Relaxed point defects in Ca3B2P4 (C2/c)

Each is one defect in a periodic cell, named by the atoms that it adds and removes. Nearby atoms may have rearranged, and its site needn't be the most stable one. Unless it was free, the lattice is the bulk crystal's, which may come from another functional.

P in place of one Ca atom (B12Ca17P25, charge +1), loosely relaxed in r2SCAN:
54
Lattice="-6.201 -4.596 5.8437 6.1354 -4.596 5.993 -0.0328 9.1919 5.9184" pbc="T T T"
P -0.053 0.757 1.53
P 1.658 -0.472 2.223
P -2.036 0.61 3.498
Ca -0.064 -1 4.475
P -4.165 -3.947 5.24
P 1.914 0.679 5.339
B 3.662 -3.499 5.516
B -2.5 0.98 5.482
P 1.711 -2.866 5.846
Ca 1.513 3.443 5.813
P -1.705 2.86 5.948
P 4.401 -1.671 5.993
Ca -1.493 5.711 6.004
Ca -1.549 -3.457 6.082
B 2.467 -0.979 6.374
P -2.058 -0.703 6.487
P 4.447 -5.083 6.715
Ca -0.037 0.956 7.429
P 2.016 -0.686 8.339
B -2.547 -0.99 8.441
B 3.648 -5.669 8.539
B 3.597 3.607 8.486
Ca -4.631 1.136 8.633
Ca 1.451 -3.452 8.749
Ca 1.434 5.738 8.704
P 1.739 -6.326 8.8
P -4.488 -1.669 8.804
P 1.651 2.885 8.824
P -1.799 -2.87 8.948
Ca 4.761 -1.334 8.93
P -1.732 6.274 8.926
Ca -1.825 -5.684 9.008
P 4.409 1.741 9.037
Ca -1.609 3.426 9.02
B -3.705 5.554 9.204
B -3.764 -3.507 9.267
B 2.496 1.013 9.342
P -2.016 0.682 9.473
P 4.096 5.311 9.497
Ca -0.013 -0.994 10.391
P 1.981 0.699 11.28
B -2.598 0.99 11.395
P 1.704 -2.906 11.722
P -4.567 1.708 11.656
Ca 1.737 3.483 11.679
Ca 1.307 -5.934 11.851
Ca -1.666 -3.436 12.002
P -1.877 2.884 11.953
B -3.792 3.562 12.143
B 2.49 -1.005 12.254
P -2.044 -0.662 12.409
Ca -0.064 1.068 13.294
P 1.915 -0.683 14.164
Ca -0.071 -0.95 16.197

P in place of one Ca atom (B12Ca17P25, charge -1), loosely relaxed in r2SCAN:
54
Lattice="-6.201 -4.596 5.8437 6.1354 -4.596 5.993 -0.0328 9.1919 5.9184" pbc="T T T"
P -0.001 0.725 1.421
P -2.204 0.642 3.707
Ca -0.054 -0.844 4.258
P -3.932 -3.968 5.062
P 1.933 0.704 5.323
B 3.636 -3.495 5.573
B -2.746 0.939 5.569
Ca 1.554 3.451 5.817
P 1.673 -2.837 5.86
Ca -1.416 -3.397 6.031
P 4.369 -1.663 5.988
P -1.827 2.838 5.967
Ca -1.526 5.676 5.972
B 2.456 -0.96 6.359
P -2.137 -0.708 6.501
P 4.387 -5.054 6.817
Ca -0.075 0.956 7.374
P -4.473 -5.05 7.912
P 2.012 -0.684 8.33
B -2.545 -0.985 8.459
B 3.601 3.606 8.513
B 3.602 -5.583 8.616
Ca -4.686 1.136 8.658
Ca 1.417 5.747 8.702
P 1.752 -6.373 8.758
Ca 1.407 -3.487 8.818
P -4.463 -1.675 8.8
P 1.643 2.886 8.808
P -1.595 6.329 8.826
P -1.777 -2.876 8.946
Ca 4.824 -1.509 8.904
Ca -1.901 -5.69 8.991
P 4.409 1.755 9.069
Ca -1.622 3.46 9.092
B -3.544 5.539 9.096
B -3.75 -3.506 9.223
B 2.49 1.004 9.34
P -2.012 0.696 9.461
P 4.086 5.307 9.54
Ca -0.049 -0.981 10.377
P 1.931 0.697 11.267
B -2.531 0.982 11.399
P -4.498 1.699 11.652
Ca 1.757 3.49 11.68
Ca 1.239 -6.112 11.826
P 1.489 -2.898 11.812
P -1.741 2.858 11.984
Ca -1.605 -3.466 12.052
B -3.635 3.587 12.051
B 2.388 -1.014 12.265
P -2.018 -0.67 12.436
Ca -0.037 1.048 13.356
P 1.928 -0.698 14.179
Ca -0.043 -0.852 16.403

P in place of one Ca atom (B12Ca17P25, charge -3), loosely relaxed in r2SCAN:
54
Lattice="-6.201 -4.596 5.8437 6.1354 -4.596 5.993 -0.0328 9.1919 5.9184" pbc="T T T"
Ca 0.038 1.087 1.726
P -2.063 0.62 3.594
P 0.617 3.328 4.36
Ca 0.059 -1.043 4.461
P -4.18 -3.864 5.341
P 2.154 0.565 5.277
B -2.639 0.997 5.532
B 3.706 -3.637 5.596
Ca -4.542 -1.129 5.741
P 1.742 -2.933 5.881
Ca -1.288 5.597 5.936
P -2.073 2.892 6.044
Ca -1.545 -3.444 6.072
P 4.519 -1.765 6.17
B 2.565 -1.058 6.354
P -1.879 -0.592 6.538
Ca 0.248 1.561 6.869
P -4.128 -5.31 8.231
P 1.767 -0.575 8.209
B 3.579 -5.639 8.542
B -2.392 -1.004 8.452
B 3.585 3.6 8.487
Ca 1.573 5.647 8.61
P -4.173 -1.889 8.689
P 1.624 -6.35 8.844
Ca 1.449 -3.45 8.775
P -1.529 -2.924 8.93
Ca -4.796 1.092 8.863
P -1.768 6.279 8.917
P 4.387 1.778 9.027
P 1.67 2.89 8.972
Ca -1.675 3.415 9.033
Ca -1.537 -5.768 9.104
B -3.463 -3.716 9.243
Ca 4.275 -1.132 9.159
B -3.756 5.575 9.301
P -2.059 0.702 9.427
B 2.42 1.033 9.381
P 4.137 5.279 9.55
Ca -0.066 -0.894 10.321
P 1.94 0.696 11.352
B -2.646 0.985 11.37
P -4.49 1.828 11.697
Ca 1.549 3.433 11.794
P 1.498 -2.916 11.853
P -1.739 2.919 11.922
Ca -1.567 -3.388 12.01
B -3.681 3.624 12.222
B 2.246 -1.03 12.395
P -2.175 -0.676 12.367
P 4.198 3.887 12.569
Ca -0.143 0.957 13.301
P 1.799 -0.701 14.326
Ca -0.087 -0.911 16.382

P in place of one Ca atom (B12Ca17P25, charge -2, atomic moments summing to 0.5 μB), loosely relaxed in r2SCAN:
54
Lattice="-6.201 -4.596 5.8437 6.1354 -4.596 5.993 -0.0328 9.1919 5.9184" pbc="T T T"
Ca 0.026 0.978 1.599
P -2.025 0.639 3.578
Ca 0.051 -1.054 4.457
P 0.763 3.446 4.624
P -4.186 -3.858 5.338
P 2.107 0.548 5.326
B -2.628 1.004 5.513
B 3.704 -3.651 5.573
P 1.746 -2.939 5.881
P -2.036 2.891 6.029
Ca -1.32 5.613 5.952
Ca -1.55 -3.439 6.064
P 4.525 -1.772 6.148
B 2.566 -1.084 6.369
P -1.938 -0.609 6.526
Ca 0.197 1.456 6.991
P -4.139 -5.326 8.242
P 1.844 -0.61 8.251
B -2.446 -0.985 8.437
B 3.601 -5.624 8.516
B 3.596 3.594 8.469
Ca 1.57 5.624 8.586
P 1.641 -6.33 8.837
Ca 1.479 -3.429 8.783
P -4.295 -1.891 8.839
Ca -4.764 1.113 8.836
P -1.631 -2.89 8.927
P -1.772 6.291 8.913
P 4.405 1.765 9.027
P 1.694 2.873 8.967
Ca -1.663 3.434 9.028
Ca -1.54 -5.755 9.089
Ca 4.42 -1.132 9.126
B -3.538 -3.73 9.293
B -3.746 5.599 9.297
P -2.055 0.709 9.407
B 2.448 1.018 9.392
P 4.141 5.276 9.532
Ca -0.065 -0.91 10.321
P 1.944 0.694 11.344
B -2.642 1.012 11.358
Ca 1.538 -5.71 11.728
P -4.483 1.844 11.684
P 1.511 -2.912 11.84
Ca 1.52 3.435 11.777
P -1.743 2.924 11.917
Ca -1.594 -3.375 12.007
B -3.682 3.64 12.227
P -2.187 -0.664 12.344
B 2.27 -1.02 12.367
P 4.174 3.858 12.521
Ca -0.144 0.959 13.286
P 1.812 -0.687 14.299
Ca -0.081 -0.921 16.333

P in place of one B atom (B11Ca18P25, charge +2), loosely relaxed in r2SCAN:
54
Lattice="-6.201 -4.596 5.8437 6.1354 -4.596 5.993 -0.0328 9.1919 5.9184" pbc="T T T"
Ca -0.069 1.006 1.437
P -1.984 0.685 3.525
Ca -0.045 -1.009 4.462
P -4.217 -3.908 5.281
B 3.639 -3.616 5.504
P 1.962 0.646 5.521
B -2.53 1.016 5.454
P 1.685 -2.894 5.843
Ca 1.491 3.477 5.834
Ca -1.575 -3.464 5.98
P 4.422 -1.727 6.033
P -1.748 2.879 5.994
Ca -1.587 5.75 6.061
B 2.508 -1.087 6.395
P -2.034 -0.679 6.47
Ca -0.128 1.024 7.464
P -4.23 -5.349 8.169
P 1.91 -0.67 8.293
B -2.557 -0.947 8.392
B 3.623 -5.589 8.477
B 3.61 3.573 8.472
Ca 1.567 -3.442 8.717
P -4.555 -1.626 8.734
Ca -4.694 1.237 8.654
P 1.663 -6.309 8.799
P 1.668 2.848 8.824
Ca 1.465 5.661 8.804
P -1.698 -2.832 8.871
P -1.761 6.333 8.935
Ca -1.495 -5.826 8.989
P 4.405 1.72 9.015
Ca -1.609 3.47 9.016
Ca 4.512 -1.13 9.111
P -3.716 -3.567 9.285
B 2.458 0.994 9.337
B -3.709 5.626 9.269
P -2.076 0.686 9.46
P 4.117 5.261 9.484
Ca -0.042 -0.959 10.377
P 1.934 0.673 11.274
B -2.592 0.988 11.393
Ca 1.5 -5.732 11.648
P -4.522 1.734 11.732
Ca 1.495 3.42 11.697
P 1.65 -2.87 11.752
P -1.781 2.865 11.893
Ca -1.532 -3.448 12.032
B -3.695 3.602 12.156
B 2.442 -0.996 12.304
P -2.069 -0.698 12.382
P 4.114 3.906 12.458
Ca -0.071 0.962 13.284
P 1.913 -0.652 14.247
Ca -0.111 -0.986 16.275

P in place of one B atom (B11Ca18P25, charge +1, atomic moments summing to 0.5 μB), loosely relaxed in r2SCAN:
54
Lattice="-6.201 -4.596 5.8437 6.1354 -4.596 5.993 -0.0328 9.1919 5.9184" pbc="T T T"
Ca 0.021 0.99 1.505
P -1.964 0.69 3.527
Ca -0.039 -1.032 4.47
P -4.216 -3.903 5.29
B -2.535 1.019 5.444
B 3.653 -3.624 5.518
P 1.98 0.595 5.52
Ca 1.505 3.447 5.729
P 1.693 -2.907 5.863
Ca -1.587 -3.462 6.018
P -1.746 2.884 5.978
P 4.438 -1.754 6.057
Ca -1.577 5.743 6.052
B 2.525 -1.107 6.44
P -2.047 -0.668 6.473
Ca -0.115 1.01 7.458
P -4.211 -5.468 8.177
P 1.936 -0.677 8.33
B -2.667 -0.934 8.383
B 3.638 -5.582 8.492
B 3.604 3.574 8.471
P -4.68 -1.438 8.641
Ca -4.713 1.318 8.623
Ca 1.573 -3.432 8.747
P 1.67 -6.295 8.821
P 1.656 2.842 8.81
Ca 1.464 5.615 8.777
P -1.746 -2.847 8.893
P -1.751 6.328 8.942
Ca -1.496 -5.834 9.015
P 4.401 1.734 8.999
Ca -1.617 3.457 9.015
Ca 4.604 -1.121 9.073
P -3.693 -3.688 9.292
B 2.464 1 9.339
B -3.699 5.644 9.28
P -2.097 0.69 9.441
P 4.109 5.249 9.491
Ca -0.063 -0.959 10.364
P 1.933 0.692 11.272
B -2.6 0.993 11.376
Ca 1.475 -5.711 11.703
P 1.655 -2.838 11.733
P -4.533 1.724 11.71
Ca 1.517 3.44 11.712
P -1.784 2.867 11.885
Ca -1.544 -3.456 11.997
B -3.709 3.585 12.158
B 2.446 -0.976 12.29
P -2.079 -0.696 12.379
P 4.144 3.909 12.481
Ca -0.083 0.983 13.284
P 1.919 -0.609 14.239
Ca -0.108 -0.973 16.285

Ca in place of one P atom (B12Ca19P23, charge +1), loosely relaxed in r2SCAN:
54
Lattice="-6.201 -4.596 5.8437 6.1354 -4.596 5.993 -0.0328 9.1919 5.9184" pbc="T T T"
Ca -0.357 0.795 1.381
P -2.099 0.68 3.534
Ca -0.06 -0.912 4.488
P -4.266 -3.864 5.385
B 3.541 -3.626 5.488
P 2.029 0.633 5.453
B -2.569 1.03 5.499
P 1.619 -2.859 5.828
Ca 1.547 3.429 5.778
Ca -1.537 -3.441 6.029
P -1.771 2.865 5.99
Ca -1.573 5.717 6.027
P 4.356 -1.794 6.1
B 2.434 -1.041 6.496
P -2.135 -0.67 6.576
Ca -0.092 0.996 7.445
Ca -4.192 -2.304 8.041
P -4.217 -5.182 8.319
B 3.55 -5.599 8.443
P 1.873 -0.669 8.388
B -2.298 -0.77 8.546
B 3.572 3.592 8.477
P 1.606 -6.311 8.676
Ca 1.449 -3.383 8.654
Ca -4.597 1.198 8.661
Ca 1.472 5.795 8.726
P 1.627 2.884 8.796
Ca -1.538 -5.84 9.015
P -1.766 -2.824 9.047
P 4.36 1.741 9.011
Ca -1.562 3.536 9.001
P -1.808 6.374 8.957
Ca 4.453 -1.123 9.098
B -3.753 5.662 9.315
B 2.417 1.023 9.369
P 4.074 5.255 9.494
B -3.271 -3.955 9.586
P -1.938 0.816 9.55
Ca -0.024 -0.986 10.442
Ca 1.447 -5.601 11.34
P 1.921 0.718 11.317
B -2.557 1.044 11.443
Ca 1.316 3.433 11.633
P -4.532 1.758 11.706
P 1.655 -2.824 11.8
P -1.792 2.921 11.942
Ca -1.572 -3.49 12.008
B 2.42 -0.949 12.328
B -3.708 3.614 12.308
P -2.071 -0.674 12.409
P 3.931 3.832 12.371
Ca -0.097 0.962 13.312
P 1.914 -0.638 14.296
Ca -0.112 -1.002 16.249

Ca in place of one P atom (B12Ca19P23, charge +3, atomic moments summing to 0.7 μB), loosely relaxed in r2SCAN:
54
Lattice="-6.201 -4.596 5.8437 6.1354 -4.596 5.993 -0.0328 9.1919 5.9184" pbc="T T T"
Ca -0.037 1.036 1.472
P -2.088 0.717 3.504
Ca -0.247 -1.006 4.415
Ca 2.53 0.515 5.034
P -4.245 -3.953 5.278
B 3.592 -3.625 5.438
B -2.523 1.019 5.474
P 1.672 -2.863 5.859
Ca 1.265 3.626 5.857
P -1.75 2.906 6.015
Ca -1.655 -3.488 6.076
P 4.405 -1.64 6.071
Ca -1.657 5.787 6.103
P -2.01 -0.669 6.529
B 2.648 -1.528 6.849
Ca -0.17 1.081 7.476
P -4.183 -5.158 8.24
P 1.859 -0.601 8.272
B 3.526 -5.573 8.483
B -3.536 -3.349 8.457
B -2.518 -0.9 8.471
B 3.581 3.548 8.469
Ca 1.422 -3.478 8.727
Ca -4.582 1.161 8.715
Ca 1.492 5.807 8.718
P 1.594 -6.347 8.795
P -4.481 -1.676 8.775
P 1.661 2.856 8.787
Ca -1.455 -5.82 8.937
P -1.723 -2.863 8.937
Ca -1.638 3.516 9.045
P -1.832 6.352 8.952
P 4.384 1.718 9.092
Ca 4.522 -1.133 9.176
B -3.769 5.584 9.261
B 2.477 1.003 9.374
P -2.018 0.72 9.501
P 4.093 5.261 9.454
Ca -0.08 -0.993 10.335
P 1.89 0.656 11.271
B -2.611 0.936 11.392
Ca 1.589 -5.782 11.668
P -4.535 1.724 11.701
Ca 1.422 3.39 11.684
P 1.702 -2.864 11.758
P -1.814 2.816 11.918
B -3.735 3.531 12.185
Ca -0.999 -3.368 12.294
B 2.435 -0.987 12.303
P -2.184 -0.818 12.346
P 4.059 3.967 12.465
Ca -0.139 0.884 13.26
P 1.88 -0.69 14.23
Ca -0.132 -0.997 16.284

Ca in place of one P atom (B12Ca19P23, charge +5), loosely relaxed in r2SCAN:
54
Lattice="-6.201 -4.596 5.8437 6.1354 -4.596 5.993 -0.0328 9.1919 5.9184" pbc="T T T"
Ca -0.081 1.063 1.464
P -2.062 0.727 3.531
Ca -0.266 -1.066 4.391
Ca 2.494 0.598 5.139
P -4.23 -3.929 5.322
B 3.574 -3.637 5.412
B -2.508 1.033 5.491
P 1.636 -2.906 5.833
Ca 1.238 3.736 5.864
Ca -1.591 -3.508 6.018
P 4.368 -1.61 6.038
P -1.728 2.914 6.027
Ca -1.68 5.818 6.11
P -1.993 -0.661 6.537
B 2.608 -1.56 6.792
Ca -0.28 1.129 7.582
P 1.8 -0.536 8.126
P -4.22 -5.13 8.3
B 3.524 -5.56 8.48
B -3.552 -3.341 8.466
B -2.52 -0.885 8.486
B 3.58 3.532 8.453
Ca 1.447 -3.506 8.689
Ca -4.596 1.203 8.703
P 1.667 2.835 8.729
Ca 1.492 5.804 8.726
P 1.587 -6.348 8.773
P -4.476 -1.688 8.782
Ca -1.479 -5.84 8.938
P -1.757 -2.848 8.88
P -1.86 6.363 8.948
P 4.388 1.724 9.103
Ca -1.691 3.544 9.073
Ca 4.419 -1.103 9.197
B 2.476 1.006 9.329
B -3.785 5.603 9.275
P 4.078 5.253 9.431
P -2.053 0.725 9.544
Ca -0.078 -1.001 10.306
P 1.89 0.637 11.227
B -2.646 0.938 11.418
Ca 1.62 -5.756 11.609
Ca 1.423 3.359 11.643
P 1.715 -2.851 11.726
P -4.547 1.778 11.72
P -1.828 2.81 11.933
B -3.712 3.548 12.196
B 2.435 -0.978 12.287
P -2.217 -0.843 12.321
Ca -0.935 -3.359 12.354
P 4.043 3.98 12.46
Ca -0.158 0.872 13.23
P 1.864 -0.671 14.222
Ca -0.138 -0.961 16.287

Ca in place of one P atom (B12Ca19P23, charge -1), relaxed in r2SCAN:
54
Lattice="-6.201 -4.596 5.8437 6.1354 -4.596 5.993 -0.0328 9.1919 5.9184" pbc="T T T"
Ca -0.338 0.88 1.393
P -2.134 0.678 3.529
Ca -0.062 -0.889 4.441
P -4.253 -3.853 5.402
P 2.043 0.659 5.402
B 3.516 -3.612 5.48
B -2.584 1.011 5.5
P 1.577 -2.85 5.833
Ca 1.488 3.416 5.796
Ca -1.513 -3.451 6.004
P -1.769 2.872 6.004
Ca -1.545 5.738 6.019
P 4.322 -1.8 6.058
B 2.434 -1.017 6.486
P -2.135 -0.706 6.51
Ca -0.082 0.913 7.441
Ca -4.077 -2.259 8.16
P -4.199 -5.132 8.32
P 1.943 -0.663 8.406
B 3.533 -5.601 8.45
B -1.937 -0.91 8.466
B 3.562 3.6 8.46
P 1.592 -6.314 8.698
Ca 1.412 -3.356 8.658
Ca -4.635 1.182 8.665
Ca 1.461 5.82 8.735
P 1.609 2.888 8.792
P -1.807 6.351 8.946
Ca -1.5 -5.821 8.999
P -1.591 -2.856 9.015
P 4.377 1.774 8.988
Ca -1.561 3.471 8.975
Ca 4.545 -1.108 9.069
B -3.756 5.661 9.327
B 2.445 1.038 9.377
P -1.997 0.742 9.505
P 4.055 5.261 9.49
B -3.11 -4.004 9.617
Ca -0.017 -0.943 10.392
P 1.948 0.722 11.333
Ca 1.385 -5.585 11.382
B -2.597 1.019 11.401
Ca 1.334 3.434 11.638
P -4.597 1.765 11.732
P 1.66 -2.806 11.824
Ca -1.564 -3.502 11.929
P -1.822 2.893 11.894
B 2.45 -0.951 12.343
B -3.725 3.607 12.317
P -2.101 -0.683 12.375
P 3.943 3.854 12.387
Ca -0.119 0.954 13.296
P 1.902 -0.635 14.303
Ca -0.113 -0.97 16.265

Ca in place of one P atom (B12Ca19P23, charge -3), loosely relaxed in r2SCAN:
54
Lattice="-6.201 -4.596 5.8437 6.1354 -4.596 5.993 -0.0328 9.1919 5.9184" pbc="T T T"
Ca -0.29 0.965 1.415
P -2.143 0.675 3.532
Ca -0.053 -0.884 4.407
P -4.21 -3.843 5.415
P 2.042 0.669 5.412
B 3.493 -3.607 5.471
B -2.613 1.01 5.505
P 1.573 -2.849 5.859
Ca 1.424 3.451 5.881
Ca -1.494 -3.442 6.035
P 4.327 -1.82 6.002
P -1.807 2.849 6.012
Ca -1.501 5.731 6
P -2.139 -0.754 6.449
B 2.454 -1.018 6.51
Ca -0.083 0.843 7.43
P -4.213 -5.113 8.304
Ca -3.973 -1.939 8.394
B -1.628 -1.071 8.353
P 2.011 -0.641 8.442
B 3.559 3.611 8.449
B 3.538 -5.605 8.464
Ca -5.017 1.276 8.643
P 1.592 -6.316 8.725
Ca 1.389 -3.316 8.701
Ca 1.42 5.808 8.741
P 1.531 2.867 8.824
P -1.781 6.316 8.94
Ca -1.516 -5.817 8.971
P -1.542 -2.962 9.012
P 4.379 1.829 9.018
Ca -1.636 3.316 9.022
Ca 4.605 -1.103 9.088
B -3.742 5.666 9.336
P -2.402 0.502 9.374
B 2.457 1.071 9.416
P 4.017 5.266 9.475
B -3.15 -3.992 9.599
Ca -0.068 -0.878 10.361
P 1.955 0.734 11.349
B -2.659 0.97 11.34
Ca 1.317 -5.626 11.428
P -4.562 1.814 11.738
Ca 1.346 3.442 11.675
P 1.609 -2.791 11.82
Ca -1.562 -3.511 11.932
P -1.777 2.894 11.901
B -3.673 3.622 12.327
B 2.43 -0.949 12.353
P -2.126 -0.69 12.368
P 3.975 3.867 12.413
Ca -0.132 0.953 13.304
P 1.883 -0.619 14.311
Ca -0.112 -0.887 16.323

Ca in place of one P atom (B12Ca19P23, charge +2, atomic moments summing to 0.3 μB), relaxed in r2SCAN:
54
Lattice="-6.201 -4.596 5.8437 6.1354 -4.596 5.993 -0.0328 9.1919 5.9184" pbc="T T T"
Ca -0.383 0.773 1.381
P -2.106 0.677 3.548
Ca -0.059 -0.909 4.493
P -4.267 -3.853 5.392
P 2.032 0.667 5.441
B 3.549 -3.618 5.484
B -2.573 1.028 5.517
P 1.633 -2.842 5.807
Ca 1.534 3.468 5.826
Ca -1.528 -3.45 6.011
P -1.773 2.863 6.006
Ca -1.592 5.727 6.049
P 4.374 -1.77 6.098
B 2.432 -1.032 6.48
P -2.131 -0.678 6.586
Ca -0.094 1.003 7.447
Ca -4.197 -2.311 8.014
P -4.22 -5.174 8.317
B 3.542 -5.602 8.443
P 1.864 -0.666 8.368
B 3.577 3.584 8.479
Ca 1.454 -3.394 8.617
B -2.29 -0.776 8.558
P 1.601 -6.323 8.652
Ca -4.594 1.214 8.685
Ca 1.473 5.79 8.738
P 1.63 2.881 8.792
Ca -1.493 -5.847 9.004
P -1.753 -2.843 9.017
P 4.36 1.735 9.031
Ca -1.57 3.533 9.006
P -1.815 6.38 8.964
Ca 4.423 -1.124 9.13
B -3.758 5.662 9.314
B 2.415 1.017 9.365
P 4.082 5.258 9.489
B -3.272 -3.983 9.577
P -1.95 0.807 9.563
Ca -0.019 -0.999 10.431
Ca 1.49 -5.585 11.274
P 1.915 0.707 11.31
B -2.564 1.041 11.454
Ca 1.306 3.421 11.622
P -4.53 1.769 11.72
P 1.647 -2.833 11.818
P -1.794 2.918 11.944
Ca -1.555 -3.472 12.039
B 2.419 -0.955 12.337
B -3.699 3.624 12.302
P -2.073 -0.679 12.406
P 3.912 3.835 12.364
Ca -0.091 0.947 13.303
P 1.915 -0.64 14.304
Ca -0.117 -0.999 16.254

Ca in place of one P atom (B12Ca19P23, charge +4, atomic moments summing to 0.3 μB), loosely relaxed in r2SCAN:
54
Lattice="-6.201 -4.596 5.8437 6.1354 -4.596 5.993 -0.0328 9.1919 5.9184" pbc="T T T"
Ca -0.076 1.035 1.479
P -2.112 0.732 3.504
Ca -0.28 -0.98 4.421
Ca 2.485 0.507 5.124
P -4.235 -3.934 5.317
B 3.591 -3.633 5.419
B -2.539 1.031 5.475
P 1.664 -2.872 5.842
Ca 1.249 3.646 5.869
Ca -1.605 -3.49 6.002
P -1.771 2.922 6.017
P 4.414 -1.647 6.057
Ca -1.664 5.806 6.108
P -2.041 -0.667 6.53
B 2.668 -1.561 6.844
Ca -0.247 1.116 7.484
P 1.835 -0.537 8.162
P -4.203 -5.143 8.27
B 3.509 -5.561 8.477
B -3.544 -3.346 8.473
B -2.531 -0.885 8.478
B 3.58 3.549 8.45
Ca 1.417 -3.489 8.694
Ca -4.593 1.192 8.711
Ca 1.48 5.807 8.734
P 1.577 -6.346 8.779
P -4.484 -1.7 8.779
P 1.661 2.854 8.778
Ca -1.472 -5.829 8.931
P -1.746 -2.838 8.874
Ca -1.669 3.531 9.044
P -1.848 6.369 8.955
P 4.389 1.732 9.099
Ca 4.457 -1.111 9.194
B -3.783 5.599 9.279
B 2.479 1.02 9.356
P 4.086 5.262 9.433
P -2.041 0.734 9.512
Ca -0.076 -0.97 10.305
P 1.888 0.657 11.252
B -2.628 0.946 11.401
Ca 1.572 -5.767 11.613
P 1.686 -2.85 11.733
P -4.542 1.745 11.716
Ca 1.422 3.377 11.673
P -1.818 2.823 11.917
B -3.716 3.542 12.193
Ca -0.998 -3.347 12.317
B 2.422 -0.973 12.301
P -2.198 -0.817 12.322
P 4.045 3.969 12.459
Ca -0.149 0.881 13.238
P 1.863 -0.676 14.236
Ca -0.134 -0.971 16.291

Ca in place of one P atom (B12Ca19P23, charge -2, atomic moments summing to 0.3 μB), loosely relaxed in r2SCAN:
54
Lattice="-6.201 -4.596 5.8437 6.1354 -4.596 5.993 -0.0328 9.1919 5.9184" pbc="T T T"
Ca -0.287 0.967 1.424
P -2.14 0.673 3.535
Ca -0.053 -0.887 4.409
P -4.225 -3.839 5.412
P 2.031 0.673 5.407
B 3.504 -3.607 5.492
B -2.6 1.015 5.506
P 1.578 -2.845 5.854
Ca 1.429 3.449 5.86
Ca -1.514 -3.454 6.035
P 4.313 -1.801 6.041
P -1.797 2.852 6.03
Ca -1.521 5.725 5.998
P -2.119 -0.745 6.449
B 2.438 -1.004 6.504
Ca -0.076 0.858 7.431
P -4.213 -5.115 8.303
Ca -3.979 -1.967 8.366
B -1.629 -1.068 8.351
P 2.002 -0.644 8.437
B 3.539 -5.606 8.469
B 3.556 3.612 8.459
P 1.587 -6.314 8.716
Ca 1.395 -3.319 8.69
Ca -4.999 1.28 8.659
Ca 1.418 5.821 8.739
P 1.565 2.879 8.825
P -1.787 6.315 8.936
Ca -1.521 -5.821 8.99
P -1.548 -2.961 9.007
P 4.384 1.818 9.006
Ca -1.657 3.336 9.015
Ca 4.59 -1.112 9.114
B -3.754 5.666 9.331
P -2.363 0.519 9.371
B 2.457 1.058 9.396
P 4.022 5.27 9.487
B -3.153 -3.995 9.598
Ca -0.068 -0.902 10.364
P 1.939 0.727 11.34
Ca 1.367 -5.598 11.396
B -2.647 0.972 11.352
P -4.571 1.805 11.73
Ca 1.374 3.445 11.677
P 1.625 -2.791 11.82
Ca -1.575 -3.516 11.922
P -1.802 2.871 11.895
B -3.694 3.618 12.323
B 2.424 -0.958 12.357
P -2.126 -0.693 12.373
P 3.985 3.873 12.427
Ca -0.135 0.953 13.303
P 1.872 -0.62 14.312
Ca -0.118 -0.892 16.328

B in place of one P atom (B13Ca18P23, charge -2), loosely relaxed in r2SCAN:
54
Lattice="-6.201 -4.596 5.8437 6.1354 -4.596 5.993 -0.0328 9.1919 5.9184" pbc="T T T"
Ca 0.061 0.909 1.479
P -1.945 0.649 3.524
Ca 0.18 -0.942 4.575
B 2.005 0.784 5.164
P -4.107 -3.973 5.306
B -2.526 0.977 5.43
B 3.575 -3.526 5.561
P 1.513 -3.195 5.742
Ca 1.547 3.335 5.71
P -1.744 2.876 5.927
P 4.772 -1.828 6.029
Ca -1.449 -3.462 6.067
Ca -1.575 5.733 6.057
P -2.038 -0.695 6.453
B 2.022 0.023 6.457
Ca -0.173 1.066 7.421
P 1.911 -0.534 8.243
P -4.188 -5.294 8.279
B -2.573 -0.992 8.385
B 3.656 -5.624 8.477
B 3.589 3.583 8.498
Ca 1.617 -3.436 8.582
Ca -4.67 1.162 8.629
P -4.547 -1.654 8.688
P 1.711 -6.347 8.813
P 1.635 2.853 8.806
Ca 1.475 5.718 8.781
P -1.817 -2.856 8.94
P -1.708 6.322 8.938
Ca 4.575 -1.163 8.956
P 4.396 1.731 9.047
Ca -1.627 -5.763 9.106
Ca -1.607 3.468 9.077
B -3.652 5.579 9.278
B -3.806 -3.504 9.379
B 2.425 1.034 9.406
P -2.064 0.677 9.453
P 4.105 5.257 9.527
Ca -0.078 -1.034 10.351
P 1.914 0.622 11.325
B -2.581 0.963 11.397
Ca 1.451 -5.823 11.662
P 1.666 -2.906 11.711
P -4.526 1.669 11.704
Ca 1.477 3.306 11.666
Ca -1.763 -3.553 11.933
P -1.754 2.812 11.934
B 2.447 -1.053 12.287
B -3.687 3.547 12.251
P -2.056 -0.722 12.408
P 4.107 3.919 12.463
Ca -0.094 0.966 13.372
P 1.934 -0.704 14.235
Ca -0.07 -0.971 16.309
